Relaxed structures from a DFT study of these cases:
- (cyclopentadienyl)tris(dimethylamido)hafnium adsorbed on a full inhibitor layer of benzotriazole (bound by benzotriazole → C6H4N3* + ½ H2; 4.7 per nm²) on bare Cu(111)
- the reaction HfCp(NMe2)3 → Hf(C5H5)(NMe2)2* + NMe2* (HfCp(NMe2)3 = (cyclopentadienyl)tris(dimethylamido)hafnium) at a full inhibitor layer of benzotriazole (bound by benzotriazole → C6H4N3* + ½ H2; 4.7 per nm²) on bare Cu(111)
- the reaction [C6H4N3]* + HfCp(NMe2)3 → NMe2* + [C6H4N3]Hf(C5H5)(NMe2)2* (HfCp(NMe2)3 = (cyclopentadienyl)tris(dimethylamido)hafnium) at a full inhibitor layer of benzotriazole (bound by benzotriazole → C6H4N3* + ½ H2; 4.7 per nm²) on bare Cu(111)
- (cyclopentadienyl)tris(dimethylamido)hafnium adsorbed on a full inhibitor layer of benzotriazole (bound by benzotriazole → C6H4N3* + ½ H2; 4.7 per nm²), less one molecule per cell, on bare Cu(111)
- the reaction HfCp(NMe2)3 → C11H22HfN3* + H* (by C-H scission; HfCp(NMe2)3 = (cyclopentadienyl)tris(dimethylamido)hafnium) at a full inhibitor layer of benzotriazole (bound by benzotriazole → C6H4N3* + ½ H2; 4.7 per nm²), less one molecule per cell, on bare Cu(111)
- the reaction [C6H4N3]* + HfCp(NMe2)3 → NMe2* + [C6H4N3]Hf(C5H5)(NMe2)2* (HfCp(NMe2)3 = (cyclopentadienyl)tris(dimethylamido)hafnium) at a full inhibitor layer of benzotriazole (bound by benzotriazole → C6H4N3* + ½ H2; 4.7 per nm²), less one molecule per cell, on bare Cu(111)
- the reaction HfCp(NMe2)3 → Hf(C5H5)(NMe2)2* + NMe2* (HfCp(NMe2)3 = (cyclopentadienyl)tris(dimethylamido)hafnium) at a full inhibitor layer of benzotriazole (bound by benzotriazole → C6H4N3* + ½ H2; 4.7 per nm²), less one molecule per cell, on bare Cu(111)

They can include metastable forms and reference structures, such as a clean host or a free molecule. Learned potentials proposed many of the starting structures, and made any amorphous part.

A slab (C47Cu108H47HfN21), relaxed in r2SCAN+rVV10 with the first 54 atoms held:
224
Lattice="13.0813 0 0 -6.5407 11.3288 0 0 0 32.5" pbc="T T F"
Cu 2.907 0 6
Cu 7.267 0 6
Cu 11.628 0 6
Cu 0.727 1.259 6
Cu 5.087 1.259 6
Cu 9.448 1.259 6
Cu -1.454 2.518 6
Cu 2.907 2.518 6
Cu 7.267 2.518 6
Cu 0.727 3.776 6
Cu 5.087 3.776 6
Cu 9.448 3.776 6
Cu -1.454 5.035 6
Cu 2.907 5.035 6
Cu 7.267 5.035 6
Cu -3.634 6.294 6
Cu 0.727 6.294 6
Cu 5.087 6.294 6
Cu -1.454 7.553 6
Cu 2.907 7.553 6
Cu 7.267 7.553 6
Cu -3.634 8.811 6
Cu 0.727 8.811 6
Cu 5.087 8.811 6
Cu -5.814 10.07 6
Cu -1.453 10.07 6
Cu 2.907 10.07 6
Cu 1.454 0 8.056
Cu 5.814 0 8.056
Cu 10.174 0 8.056
Cu -0.727 1.259 8.056
Cu 3.634 1.259 8.056
Cu 7.994 1.259 8.056
Cu 1.454 2.518 8.056
Cu 5.814 2.518 8.056
Cu 10.174 2.518 8.056
Cu -0.727 3.776 8.056
Cu 3.634 3.776 8.056
Cu 7.994 3.776 8.056
Cu -2.907 5.035 8.056
Cu 1.454 5.035 8.056
Cu 5.814 5.035 8.056
Cu -0.727 6.294 8.056
Cu 3.634 6.294 8.056
Cu 7.994 6.294 8.056
Cu -2.907 7.553 8.056
Cu 1.454 7.553 8.056
Cu 5.814 7.553 8.056
Cu -5.087 8.811 8.056
Cu -0.727 8.811 8.056
Cu 3.634 8.811 8.056
Cu -2.907 10.07 8.056
Cu 1.454 10.07 8.056
Cu 5.814 10.07 8.056
Cu 4.367 0 10.102
Cu 2.174 1.245 10.069
Cu 6.531 1.222 10.127
Cu 10.914 1.253 10.113
Cu -0.025 2.501 10.077
Cu 4.38 2.506 10.129
Cu 8.704 2.531 10.093
Cu 2.191 3.774 10.096
Cu 6.513 3.769 10.083
Cu -0.035 5.015 10.096
Cu 8.711 5.013 10.089
Cu -2.192 6.258 10.08
Cu 2.193 6.274 10.099
Cu 6.511 6.309 10.149
Cu 0.004 7.546 10.088
Cu 4.35 7.535 10.068
Cu 8.708 7.543 10.125
Cu -2.203 8.793 10.083
Cu 2.173 8.796 10.135
Cu 6.55 8.779 10.103
Cu -4.356 10.041 10.089
Cu 0.018 10.049 10.108
Cu 4.33 10.075 10.11
Cu 2.173 11.319 10.068
Cu 6.527 11.305 10.083
Cu 10.895 3.751 10.184
Cu 4.355 5.019 10.174
Cu 9.444 1.291 12.039
Cu 5.099 8.822 12.048
Cu 0.761 1.245 12.068
Cu 2.891 2.464 12.089
Cu 7.24 2.504 12.087
Cu 0.714 3.744 12.064
Cu 7.235 5.037 12.076
Cu 0.725 6.247 12.067
Cu 9.438 6.271 12.068
Cu -1.473 7.524 12.062
Cu 2.926 7.587 12.115
Cu -1.441 10.032 12.068
Cu 7.275 10.054 12.085
Cu -3.656 11.314 12.091
Cu 7.302 0.008 12.161
Cu 5.059 1.137 12.209
Cu -1.423 2.526 12.238
Cu 9.353 3.732 12.199
Cu 5.092 3.809 12.213
Cu 2.817 4.922 12.208
Cu -1.403 5.074 12.227
Cu 5.074 6.339 12.216
Cu 0.655 8.671 12.189
Cu -3.569 8.842 12.183
Cu 2.908 10.103 12.163
Cu 5.064 11.262 12.15
Cu 7.238 7.518 12.265
N 3.838 6.792 13.83
N 1.696 10.481 13.826
N 11.999 0.427 14.001
N -0.787 1.762 13.994
N 5.275 1.764 14.046
N 5.407 3.12 14.024
N 9.789 4.24 14.033
N -2.168 5.008 14.034
N 3.012 5.703 14.011
N -4.027 8.508 14.035
N 1.028 9.288 14.012
N 7.927 7.754 14.121
H 9.433 1.576 14.835
H 5.223 9.125 14.835
C 0.193 1.924 14.932
H 0.796 4.023 14.916
N 6.171 11.078 14.865
C 3.904 7.407 15.052
C 1.888 10.991 15.079
N 5.413 1.248 15.235
N 9.268 4.078 15.216
N 2.563 5.608 15.219
H -1.875 10.043 15.183
C 0.954 3.031 15.32
C 5.652 3.492 15.303
C -1.959 5.363 15.326
H 5.969 5.649 15.296
C -3.646 8.779 15.304
N 0.799 9.02 15.255
H -0.192 6.641 15.365
N 7.564 7.517 15.351
C 0.437 0.646 15.483
C 9.021 0.844 15.52
C 4.596 8.531 15.486
C -2.586 9.53 15.819
C 5.899 4.74 15.88
C -0.976 6.151 15.931
C 3.105 6.644 15.923
C 1.316 10.064 15.973
C 5.644 2.303 16.067
C 10.08 4.763 16.071
C -4.597 8.146 16.139
C 1.951 2.798 16.248
C 1.418 0.435 16.457
H 2.584 3.628 16.535
C 2.173 1.526 16.82
C 4.477 8.85 16.824
C 9.026 1.057 16.882
H -4.957 10.782 16.876
C 6.099 4.759 17.243
C -2.511 9.621 17.193
H 4.997 9.725 17.199
H 9.457 1.973 17.265
C -1.073 6.305 17.298
C 2.997 6.966 17.28
C 1.33 10.29 17.353
H 2.969 1.407 17.547
C 5.852 2.339 17.45
C 9.997 4.93 17.458
C -4.508 8.255 17.532
H -1.711 10.203 17.635
H 6.29 5.709 17.729
C 3.7 8.073 17.71
C 8.468 0.127 17.787
H 12.092 1.538 17.786
H -0.34 6.917 17.811
H 5.852 1.427 18.033
C 6.07 3.577 18.02
H 9.187 4.484 18.024
H 2.402 6.361 17.954
C -3.457 8.995 18.037
H 0.9 9.571 18.038
C -2.107 5.702 18.051
H 7.844 7.781 18.178
H 0.738 4.089 18.309
H 6.583 10.827 18.709
H 8.504 0.348 18.848
C 11.943 1.876 18.823
H -1.16 2.966 18.825
H 3.334 3.657 18.803
H 3.652 8.365 18.753
H 10.948 1.519 19.134
H 6.233 3.652 19.09
H -2.14 5.877 19.12
H -3.352 9.109 19.11
C 1.228 4.213 19.263
C 2.595 3.972 19.526
H 4.388 0.207 19.748
N -0.117 1.362 19.705
C 6.391 11.239 19.711
H 4.322 1.971 19.85
H 5.407 10.865 20.039
C 4.218 1.057 20.431
H -5.935 10.825 20.385
C 0.617 4.623 20.47
H -0.429 4.856 20.607
Hf 1.29 2.234 20.89
C 2.833 4.236 20.897
N 2.919 0.978 21.06
H 5.03 1.031 21.177
H -3.585 10.195 21.266
H 3.779 4.132 21.409
C 1.609 4.639 21.483
C -3.692 11.108 21.875
H 11.595 1.291 22.073
H -4.643 11.052 22.406
H 1.454 4.9 22.519
H -2.882 11.087 22.622
N 0.421 1.872 22.699
C 12.135 1.51 22.995
H 11.601 2.316 23.523
H 12.089 0.62 23.642
H 2.206 2.407 23.674
C 1.167 2.152 23.908
H 0.734 2.988 24.479
H 1.19 1.278 24.577

A slab (C47Cu108H47HfN21), relaxed in r2SCAN+rVV10 with the first 54 atoms held:
224
Lattice="13.0813 0 0 -6.5407 11.3288 0 0 0 32.5" pbc="T T F"
Cu 2.907 0 6
Cu 7.267 0 6
Cu 11.628 0 6
Cu 0.727 1.259 6
Cu 5.087 1.259 6
Cu 9.448 1.259 6
Cu -1.454 2.518 6
Cu 2.907 2.518 6
Cu 7.267 2.518 6
Cu 0.727 3.776 6
Cu 5.087 3.776 6
Cu 9.448 3.776 6
Cu -1.454 5.035 6
Cu 2.907 5.035 6
Cu 7.267 5.035 6
Cu -3.634 6.294 6
Cu 0.727 6.294 6
Cu 5.087 6.294 6
Cu -1.454 7.553 6
Cu 2.907 7.553 6
Cu 7.267 7.553 6
Cu -3.634 8.811 6
Cu 0.727 8.811 6
Cu 5.087 8.811 6
Cu -5.814 10.07 6
Cu -1.453 10.07 6
Cu 2.907 10.07 6
Cu 1.454 0 8.056
Cu 5.814 0 8.056
Cu 10.174 0 8.056
Cu -0.727 1.259 8.056
Cu 3.634 1.259 8.056
Cu 7.994 1.259 8.056
Cu 1.454 2.518 8.056
Cu 5.814 2.518 8.056
Cu 10.174 2.518 8.056
Cu -0.727 3.776 8.056
Cu 3.634 3.776 8.056
Cu 7.994 3.776 8.056
Cu -2.907 5.035 8.056
Cu 1.454 5.035 8.056
Cu 5.814 5.035 8.056
Cu -0.727 6.294 8.056
Cu 3.634 6.294 8.056
Cu 7.994 6.294 8.056
Cu -2.907 7.553 8.056
Cu 1.454 7.553 8.056
Cu 5.814 7.553 8.056
Cu -5.087 8.811 8.056
Cu -0.727 8.811 8.056
Cu 3.634 8.811 8.056
Cu -2.907 10.07 8.056
Cu 1.454 10.07 8.056
Cu 5.814 10.07 8.056
Cu 6.532 8.799 10.047
Cu 4.36 0.002 10.089
Cu 2.14 1.245 10.093
Cu 10.889 1.233 10.09
Cu -0.01 2.492 10.086
Cu 4.369 2.497 10.096
Cu 2.185 3.777 10.09
Cu 6.539 3.755 10.079
Cu 10.888 3.767 10.116
Cu -0.02 5.023 10.074
Cu 4.352 5.009 10.112
Cu -2.203 6.259 10.126
Cu 2.205 6.275 10.115
Cu 6.535 6.29 10.078
Cu 8.72 7.523 10.133
Cu 0.003 7.554 10.096
Cu 4.347 7.552 10.095
Cu -2.196 8.799 10.064
Cu 2.164 8.77 10.142
Cu -4.384 10.035 10.087
Cu 0.02 10.062 10.124
Cu 4.36 10.069 10.122
Cu 2.151 11.318 10.087
Cu 6.523 11.322 10.147
Cu 6.539 1.245 10.184
Cu 8.693 2.537 10.155
Cu 8.744 5.013 10.162
Cu 9.418 1.249 12.075
Cu 2.887 2.473 12.072
Cu 11.628 2.485 12.052
Cu 0.734 3.746 12.061
Cu 5.103 3.78 12.111
Cu 7.255 5.065 12.076
Cu 0.747 6.266 12.057
Cu 5.099 6.266 12.083
Cu -1.464 7.529 12.051
Cu 7.204 7.549 12.13
Cu 5.099 8.803 12.136
Cu -3.623 8.86 12.119
Cu 7.237 10.028 12.123
Cu -1.467 10.055 12.051
Cu 2.886 10.051 12.083
Cu -3.691 11.303 12.065
Cu 7.291 0.031 12.23
Cu 4.978 1.166 12.181
Cu 0.756 1.265 12.244
Cu 7.271 2.576 12.234
Cu 2.888 4.91 12.196
Cu -1.369 5.055 12.168
Cu 2.939 7.573 12.2
Cu 0.668 8.716 12.22
Cu 4.985 11.298 12.214
Cu 9.453 3.718 12.295
Cu 9.402 6.246 12.255
H 6.513 8.791 13.131
N 6.168 2.852 13.949
N 5.201 1.892 13.994
N -1.615 4.507 14.021
N 3.291 6.856 14.012
N -3.495 8.331 13.973
N 11.987 0.399 14.086
N 0.04 1.138 14.098
N 10.346 3.749 14.127
N 3.103 5.514 14.056
N 0.645 9.349 14.094
N 0.964 10.668 14.082
N -3.628 6.998 14.156
H -2.796 10.986 14.807
H 0.52 6.078 15.123
C -3.031 8.841 15.129
N 4.65 1.765 15.165
C 6.241 3.357 15.214
H 7.841 4.834 15.232
H 3.844 9.402 15.232
N 11.467 0.216 15.271
C -1.168 4.716 15.278
N 3.182 5.015 15.26
C 3.518 7.246 15.286
N 0.601 8.834 15.295
C 0.264 1.461 15.395
H 8.422 1.746 15.382
N 10.06 3.437 15.366
N -3.298 6.623 15.367
C 1.165 11.016 15.376
H 2.067 2.687 15.451
C -2.698 10.15 15.491
H -5.571 10.077 15.731
C 7.087 4.301 15.798
C -0.129 5.508 15.777
H 6.854 8.075 15.836
C 3.761 8.505 15.837
C 8.14 0.879 15.964
C 1.277 2.202 16.013
C 5.284 2.653 15.976
C -2.893 7.753 16.012
C 12.293 0.868 16.135
C -2.068 4.034 16.13
C 3.429 6.078 16.079
C 0.915 9.855 16.142
C -5.296 10.106 16.785
C -2.188 10.328 16.759
H 7.897 7.088 16.874
C 7.135 7.862 16.871
H -1.852 11.317 17.045
C -0.02 5.586 17.148
C 6.963 4.464 17.163
C 3.858 8.563 17.209
H -4.922 11.041 17.184
C 8.26 0.883 17.337
C 5.144 2.864 17.349
C -2.385 7.954 17.3
C 1.201 2.313 17.387
H 6.255 7.502 17.402
C 12.238 0.989 17.529
C -1.943 4.127 17.52
C 3.523 6.156 17.473
N 7.66 9.069 17.525
C 1.048 9.875 17.534
H 0.76 6.206 17.576
H 7.639 5.137 17.669
C -2.04 9.247 17.653
H 4.011 9.529 17.674
H 8.595 1.791 17.827
H 4.399 2.324 17.921
H 1.946 2.908 17.905
C 6.01 3.764 17.932
C -0.91 4.903 18.008
H -2.187 7.116 17.951
C 3.72 7.41 18.019
H 11.415 0.558 18.087
C 0.162 1.713 18.135
H 3.422 5.271 18.087
H 0.88 8.976 18.116
C 1.434 11.065 18.116
H 10.451 3.606 18.178
H -1.574 9.426 18.612
H 9.089 6.158 18.653
H 5.967 3.941 19.002
H 2.21 0.255 19.128
H 3.976 0.387 19.113
H -0.772 4.992 19.082
H 3.756 7.515 19.098
H 0.143 1.858 19.21
H 1.555 11.121 19.193
H 5.436 8.899 19.386
H 6.548 6.456 19.499
C 8.773 6.597 19.587
Hf -4.819 9.078 19.724
C 3.111 0.191 19.756
H 4.729 10.453 19.8
C 7.438 6.753 20.037
C 5.404 9.667 20.163
N -3.325 10.226 20.416
N 6.727 10.187 20.432
H 3.029 1.009 20.486
H -2.372 7.167 20.506
C -3.449 7.119 20.573
H -1.234 10.343 20.635
H 4.943 9.224 21.062
H 12.593 0.703 21.187
C -2.14 10.164 21.234
C 7.478 7.364 21.314
C -6.385 11.188 21.472
C -4.247 7.598 21.641
H 1.156 0.241 21.673
H -2.043 9.193 21.715
H 6.625 7.621 21.923
H -2.16 10.935 22.017
H 6.291 10.779 22.411
H -3.893 8.074 22.542

A slab (C47Cu108H47HfN21), relaxed in r2SCAN+rVV10 with the first 54 atoms held:
224
Lattice="13.0813 0 0 -6.5407 11.3288 0 0 0 32.5" pbc="T T F"
Cu 2.907 0 6
Cu 7.267 0 6
Cu 11.628 0 6
Cu 0.727 1.259 6
Cu 5.087 1.259 6
Cu 9.448 1.259 6
Cu -1.454 2.518 6
Cu 2.907 2.518 6
Cu 7.267 2.518 6
Cu 0.727 3.776 6
Cu 5.087 3.776 6
Cu 9.448 3.776 6
Cu -1.454 5.035 6
Cu 2.907 5.035 6
Cu 7.267 5.035 6
Cu -3.634 6.294 6
Cu 0.727 6.294 6
Cu 5.087 6.294 6
Cu -1.454 7.553 6
Cu 2.907 7.553 6
Cu 7.267 7.553 6
Cu -3.634 8.811 6
Cu 0.727 8.811 6
Cu 5.087 8.811 6
Cu -5.814 10.07 6
Cu -1.453 10.07 6
Cu 2.907 10.07 6
Cu 1.454 0 8.056
Cu 5.814 0 8.056
Cu 10.174 0 8.056
Cu -0.727 1.259 8.056
Cu 3.634 1.259 8.056
Cu 7.994 1.259 8.056
Cu 1.454 2.518 8.056
Cu 5.814 2.518 8.056
Cu 10.174 2.518 8.056
Cu -0.727 3.776 8.056
Cu 3.634 3.776 8.056
Cu 7.994 3.776 8.056
Cu -2.907 5.035 8.056
Cu 1.454 5.035 8.056
Cu 5.814 5.035 8.056
Cu -0.727 6.294 8.056
Cu 3.634 6.294 8.056
Cu 7.994 6.294 8.056
Cu -2.907 7.553 8.056
Cu 1.454 7.553 8.056
Cu 5.814 7.553 8.056
Cu -5.087 8.811 8.056
Cu -0.727 8.811 8.056
Cu 3.634 8.811 8.056
Cu -2.907 10.07 8.056
Cu 1.454 10.07 8.056
Cu 5.814 10.07 8.056
Cu 6.532 8.798 10.043
Cu 4.36 0.003 10.086
Cu 2.14 1.244 10.09
Cu 10.888 1.232 10.087
Cu -0.01 2.491 10.083
Cu 4.367 2.496 10.091
Cu 2.184 3.776 10.087
Cu 6.539 3.754 10.076
Cu 10.888 3.767 10.113
Cu -0.021 5.022 10.071
Cu 4.35 5.01 10.106
Cu -2.203 6.259 10.124
Cu 2.204 6.275 10.112
Cu 6.535 6.289 10.075
Cu 8.721 7.524 10.131
Cu 0.001 7.554 10.093
Cu 4.347 7.551 10.092
Cu -2.195 8.8 10.061
Cu 2.164 8.769 10.139
Cu -4.383 10.035 10.085
Cu 0.02 10.062 10.121
Cu 4.358 10.067 10.118
Cu 2.151 11.318 10.084
Cu 6.522 11.321 10.141
Cu 6.54 1.245 10.183
Cu 8.693 2.536 10.152
Cu 8.743 5.014 10.158
Cu 11.628 2.484 12.049
Cu -1.467 7.531 12.05
Cu -1.465 10.059 12.046
Cu 9.418 1.248 12.071
Cu 2.885 2.474 12.068
Cu 0.732 3.746 12.057
Cu 5.097 3.778 12.098
Cu 7.252 5.063 12.073
Cu 0.747 6.266 12.053
Cu 5.098 6.265 12.079
Cu 7.206 7.549 12.125
Cu 5.099 8.801 12.128
Cu -3.621 8.862 12.116
Cu 7.238 10.027 12.115
Cu 2.884 10.051 12.081
Cu -3.69 11.305 12.061
Cu 7.291 0.033 12.228
Cu 4.981 1.172 12.18
Cu 0.755 1.263 12.237
Cu 7.269 2.579 12.233
Cu 2.887 4.913 12.191
Cu -1.369 5.056 12.166
Cu 2.94 7.574 12.195
Cu 0.667 8.716 12.214
Cu 4.984 11.294 12.206
Cu 9.454 3.718 12.287
Cu 9.398 6.244 12.252
H 6.516 8.79 13.124
N 5.215 1.887 13.995
N 6.193 2.836 13.961
N -1.623 4.512 14.018
N 3.283 6.861 14.009
N -3.483 8.33 13.967
N 11.985 0.388 14.078
N 0.033 1.135 14.086
N 10.344 3.743 14.119
N 3.091 5.518 14.051
N 0.634 9.347 14.087
N 0.967 10.663 14.079
N -3.639 6.999 14.154
H -2.766 10.979 14.806
H 0.488 6.107 15.132
C -3.034 8.839 15.13
N 4.644 1.771 15.157
C 6.249 3.349 15.223
H 3.825 9.405 15.243
N 11.465 0.214 15.264
C -1.188 4.729 15.279
H 7.854 4.821 15.258
N 3.158 5.018 15.254
C 3.494 7.249 15.287
N 0.573 8.832 15.286
C 0.253 1.472 15.379
H 8.427 1.733 15.397
H 2.05 2.708 15.424
N 10.052 3.433 15.357
N -3.34 6.625 15.372
C 1.153 11.009 15.377
C -2.693 10.145 15.494
H -5.559 10.081 15.711
C 7.089 4.293 15.814
C -0.161 5.532 15.782
H 6.821 8.094 15.84
C 3.732 8.507 15.844
C 8.13 0.867 15.973
C 1.26 2.227 15.989
C 5.274 2.656 15.974
C -2.932 7.754 16.021
C 12.285 0.88 16.124
C -2.088 4.043 16.126
C 3.396 6.08 16.077
C 0.883 9.849 16.137
C -5.321 10.129 16.774
C -2.208 10.322 16.772
H 7.852 7.123 16.904
C 7.086 7.892 16.881
H -1.866 11.307 17.063
C 6.942 4.467 17.176
C -0.064 5.619 17.154
C 3.811 8.561 17.218
H -4.946 11.067 17.164
C 8.227 0.868 17.348
C 5.115 2.875 17.344
C -2.448 7.953 17.318
C 1.177 2.358 17.362
H 6.199 7.535 17.402
C 12.224 1.018 17.515
C -1.977 4.144 17.517
C 3.471 6.155 17.472
N 7.597 9.109 17.529
C 0.994 9.865 17.532
H 0.705 6.249 17.586
H 7.612 5.142 17.687
C -2.093 9.242 17.673
H 3.958 9.526 17.687
H 8.557 1.773 17.846
H 4.358 2.342 17.907
H 1.915 2.965 17.874
C 5.975 3.776 17.934
C -0.956 4.933 18.01
H -2.282 7.115 17.98
C 3.662 7.407 18.023
H 11.405 0.585 18.078
C 0.139 1.761 18.114
H 3.362 5.267 18.082
H 0.806 8.968 18.108
C 1.381 11.052 18.121
H 10.415 3.621 18.17
H -1.653 9.421 18.646
H 8.971 6.236 18.701
H 5.916 3.96 19.002
H 2.076 0.28 19.104
H 3.843 0.39 19.071
H -0.83 5.032 19.084
H 3.679 7.51 19.103
H 0.115 1.925 19.185
H 1.481 11.107 19.201
H 6.413 6.514 19.5
H 5.249 8.898 19.522
C 8.635 6.672 19.628
C 2.982 0.224 19.728
Hf -4.974 9.146 19.749
H 4.556 10.49 19.808
C 7.291 6.82 20.054
C 5.232 9.732 20.227
H 2.912 1.066 20.431
N -3.466 10.28 20.426
N 6.563 10.263 20.431
C -3.608 7.2 20.63
H -2.53 7.254 20.582
H -1.376 10.37 20.664
H 12.43 0.823 21.07
H 4.784 9.375 21.169
C 7.304 7.431 21.331
C -2.291 10.23 21.258
C 0.01 0.008 21.398
H 1.011 0.413 21.543
C -4.429 7.676 21.682
H -2.219 9.275 21.776
H 6.438 7.685 21.923
H -2.309 11.03 22.011
H 6.176 10.992 22.375
H -4.093 8.156 22.589

A slab (C47Cu108H47HfN21), relaxed in r2SCAN+rVV10 with the first 54 atoms held:
224
Lattice="13.0813 0 0 -6.5407 11.3288 0 0 0 32.5" pbc="T T F"
Cu 2.907 0 6
Cu 7.267 0 6
Cu 11.628 0 6
Cu 0.727 1.259 6
Cu 5.087 1.259 6
Cu 9.448 1.259 6
Cu -1.454 2.518 6
Cu 2.907 2.518 6
Cu 7.267 2.518 6
Cu 0.727 3.776 6
Cu 5.087 3.776 6
Cu 9.448 3.776 6
Cu -1.454 5.035 6
Cu 2.907 5.035 6
Cu 7.267 5.035 6
Cu -3.634 6.294 6
Cu 0.727 6.294 6
Cu 5.087 6.294 6
Cu -1.454 7.553 6
Cu 2.907 7.553 6
Cu 7.267 7.553 6
Cu -3.634 8.811 6
Cu 0.727 8.811 6
Cu 5.087 8.811 6
Cu -5.814 10.07 6
Cu -1.453 10.07 6
Cu 2.907 10.07 6
Cu 1.454 0 8.056
Cu 5.814 0 8.056
Cu 10.174 0 8.056
Cu -0.727 1.259 8.056
Cu 3.634 1.259 8.056
Cu 7.994 1.259 8.056
Cu 1.454 2.518 8.056
Cu 5.814 2.518 8.056
Cu 10.174 2.518 8.056
Cu -0.727 3.776 8.056
Cu 3.634 3.776 8.056
Cu 7.994 3.776 8.056
Cu -2.907 5.035 8.056
Cu 1.454 5.035 8.056
Cu 5.814 5.035 8.056
Cu -0.727 6.294 8.056
Cu 3.634 6.294 8.056
Cu 7.994 6.294 8.056
Cu -2.907 7.553 8.056
Cu 1.454 7.553 8.056
Cu 5.814 7.553 8.056
Cu -5.087 8.811 8.056
Cu -0.727 8.811 8.056
Cu 3.634 8.811 8.056
Cu -2.907 10.07 8.056
Cu 1.454 10.07 8.056
Cu 5.814 10.07 8.056
Cu 0.006 0.012 10.117
Cu 4.356 0.002 10.082
Cu 2.138 1.248 10.106
Cu 10.924 1.267 10.113
Cu 4.344 2.491 10.095
Cu 8.678 2.504 10.105
Cu -2.156 3.748 10.102
Cu 6.528 3.748 10.09
Cu 2.155 3.783 10.142
Cu 0.006 4.996 10.074
Cu 4.338 5.028 10.126
Cu 8.721 5.031 10.086
Cu -2.197 6.258 10.095
Cu 2.183 6.252 10.106
Cu 6.511 6.282 10.094
Cu -4.347 7.533 10.121
Cu -0.004 7.547 10.095
Cu 4.355 7.533 10.093
Cu -2.205 8.794 10.08
Cu 2.163 8.814 10.123
Cu 6.525 8.799 10.066
Cu -4.362 10.02 10.109
Cu 0.008 10.055 10.099
Cu 4.33 10.064 10.111
Cu 2.177 11.316 10.07
Cu 6.533 1.252 10.153
Cu 0.018 2.512 10.215
Cu -1.459 10.046 12.049
Cu 7.302 0.007 12.106
Cu 9.447 1.267 12.057
Cu 2.895 2.48 12.053
Cu 9.442 3.749 12.065
Cu 5.074 3.751 12.062
Cu 7.25 5.025 12.065
Cu -1.426 5.086 12.063
Cu 0.731 6.27 12.05
Cu -1.482 7.541 12.057
Cu 2.895 7.545 12.074
Cu 7.254 7.563 12.076
Cu 5.077 8.813 12.114
Cu 7.236 9.994 12.086
Cu -3.643 11.274 12.061
Cu 5.086 11.284 12.127
Cu 5.038 1.171 12.178
Cu 11.589 2.418 12.222
Cu 2.85 4.991 12.237
Cu 9.38 6.206 12.176
Cu 5.137 6.329 12.185
Cu 0.648 8.705 12.205
Cu 2.945 10.086 12.203
Cu 0.71 1.134 12.303
Cu 7.299 2.572 12.289
Cu -3.609 8.822 12.265
N 1.791 10.488 13.833
H 2.894 2.427 13.937
N -0.994 4.548 13.856
N -1.195 3.241 13.995
N 4.625 6.005 14.03
N 0.894 9.467 14.023
N 5.504 1.492 14.056
N 6.487 2.421 14.133
N 3.516 5.23 14.134
N -3.631 6.763 14.056
N -3.251 8.061 14.145
H -3.599 11.274 14.057
H 1.339 3.286 14.215
N 1.178 1.174 14.258
C 1.915 2.404 14.492
H -5.09 10.436 14.599
C 2.004 0.048 14.668
H 9.905 1.367 14.783
H -0.38 7.183 14.788
C 1.896 11.12 15.037
C -0.744 5.058 15.081
H 6.774 7.553 15.128
N 4.946 1.223 15.208
N 9.322 6.17 15.21
N 0.42 9.426 15.229
N -1.106 2.856 15.263
C 5.08 6.206 15.288
C 6.551 2.783 15.441
N 3.236 4.909 15.373
C 9.238 0.848 15.463
Cu -0.371 1.049 15.481
H 2.259 2.527 15.526
C -0.449 6.358 15.488
C -3.091 8.305 15.475
H 8.116 4.288 15.621
H 2.386 0.184 15.686
H -2.235 10.3 15.682
C 6.128 6.983 15.789
H 2.932 8.063 15.827
C 1.024 10.443 15.913
C -0.842 3.985 15.989
N 4.853 10.125 16.026
C 5.574 2.014 16.115
C 7.372 3.683 16.128
C 4.203 5.493 16.138
C -3.445 7.109 16.143
C -2.588 9.404 16.18
N 5.568 11.018 16.642
C 9.158 1.183 16.798
C -0.284 6.554 16.837
C 3.177 8.453 16.808
H 1.203 1.974 17.016
C 4.117 9.468 16.964
H 9.77 1.997 17.17
C 6.263 7.02 17.161
H -0.098 7.56 17.191
C 0.942 10.803 17.261
C -0.696 4.202 17.363
C 5.385 2.124 17.499
C 7.188 3.759 17.491
C 4.38 5.515 17.524
C -3.393 7.009 17.537
H 7.051 7.624 17.597
C -2.515 9.277 17.552
C 8.295 0.503 17.684
H -4.495 10.84 17.696
C -0.411 5.493 17.761
H 1.883 7.15 17.879
H 0.285 10.274 17.94
H 4.624 1.541 18.006
C 1.57 1.672 17.986
H 9.415 6.087 18.036
C 5.41 6.289 18.014
C 2.586 7.967 17.955
N 5.378 10.98 18.017
H -0.815 3.396 18.078
H 7.799 4.447 18.065
H -2.117 10.104 18.131
C 6.211 2.996 18.17
H 3.718 4.958 18.177
C -2.935 8.11 18.229
C 4.445 9.99 18.229
C 2.012 0.374 18.344
H 8.257 0.813 18.72
H -0.304 5.713 18.819
C 1.659 2.496 19.127
H 5.568 6.35 19.085
H 6.102 3.12 19.242
H 1.389 3.54 19.16
C 2.9 8.489 19.218
H -2.855 8.07 19.311
C 3.828 9.502 19.384
Hf -0.069 0.687 19.598
C 2.377 0.401 19.711
H 9.932 2.5 19.699
H 7.251 9.229 19.743
H 10.382 0.81 19.901
H 2.406 8.081 20.094
C 2.144 1.712 20.199
C 10.516 1.812 20.328
H -1.533 4.27 20.317
H -3.795 10.893 20.285
N -1.159 2.196 20.37
H 4.067 9.889 20.365
C 6.879 9.299 20.771
C -1.002 3.52 20.921
H 6.135 8.501 20.894
H 0.05 3.798 20.971
N 6.291 10.601 21.032
H 2.309 2.048 21.213
H 10.069 1.801 21.332
H 7.72 9.087 21.449
H -1.416 3.573 21.938
C 5.789 10.701 22.383
H 11.891 0.356 22.555
H 5.02 9.939 22.579
H 6.587 10.547 23.125
